Relaxed surfaces of CsSe4S5 (P-1)

Miller indices refer to the conventional cell with roughly a = 5.9 Å, b = 4.2 Å, c = 23.8 Å, alpha = 101.3°, beta = 100.4°, gamma = 92.8°. A slab's termination, or an adsorbate's site, needn't be the most stable one. Unless it was free, the lattice is the bulk crystal's, which may come from another functional.

A (1-11) slab (6 Cs, 30 S and 24 Se atoms), relaxed in PBEsol with the first 32 atoms held:
60
Lattice="6.9739 0 0 3.0918 22.6501 0 0 0 30.6309" pbc="T T F"
Se 1.065 0.432 12.427
S 2.442 13.057 12.654
Cs 5.979 13.202 12.716
Se 1.643 3.533 12.947
Se 3.125 19.618 13.402
S 6.8 18.12 13.548
S 2.742 5.336 13.665
Se 6.417 3.837 13.811
Se 7.899 19.922 14.265
Cs 3.563 10.253 14.497
S 7.1 10.398 14.559
Se 5.386 0.373 14.786
S 6.884 7.024 14.862
S 4.028 14.965 14.96
Se 5.06 21.5 15.026
S 6.786 16.741 15.104
S 4.907 6.982 15.527
Se 6.632 2.224 15.605
S 7.664 8.758 15.671
Se 3.215 0.7 15.845
S 4.808 16.699 15.769
S 4.592 13.325 16.072
Cs 8.129 13.47 16.134
Se 3.793 3.802 16.365
Se 5.275 19.887 16.82
S 8.95 18.388 16.966
S 4.892 5.604 17.083
Se 1.593 4.105 17.229
Se 3.075 20.19 17.683
Cs 5.713 10.522 17.915
S 2.276 10.666 17.977
Se 0.562 0.641 18.204
Se 4.288 18.728 9.377
S 5.075 16.684 9.67
Se 6.858 21.423 9.916
Cs 8.278 9.974 11.028
S 4.16 6.995 11.105
Se 5.425 19.869 11.05
S 8.929 14.442 11.241
S 4.783 10.282 11.265
S 4.632 16.328 11.647
Se 9.806 21.453 11.616
S 2.568 16.289 11.883
Se 7.543 22.446 11.889
S 5.315 8.45 12.011
S 2.433 6.818 12.243
S 9.259 16.905 18.387
S 6.378 15.273 18.62
Se 4.149 1.278 18.742
S 2.15 7.434 18.748
Se 1.886 2.27 19.015
S 7.06 7.396 18.984
S 2.763 9.281 19.39
S 6.909 13.441 19.365
S 7.533 16.729 19.526
Se 6.267 3.854 19.581
Cs 3.414 13.749 19.602
Se 4.835 2.301 20.715
S 6.618 7.04 20.961
Se 7.405 4.995 21.254
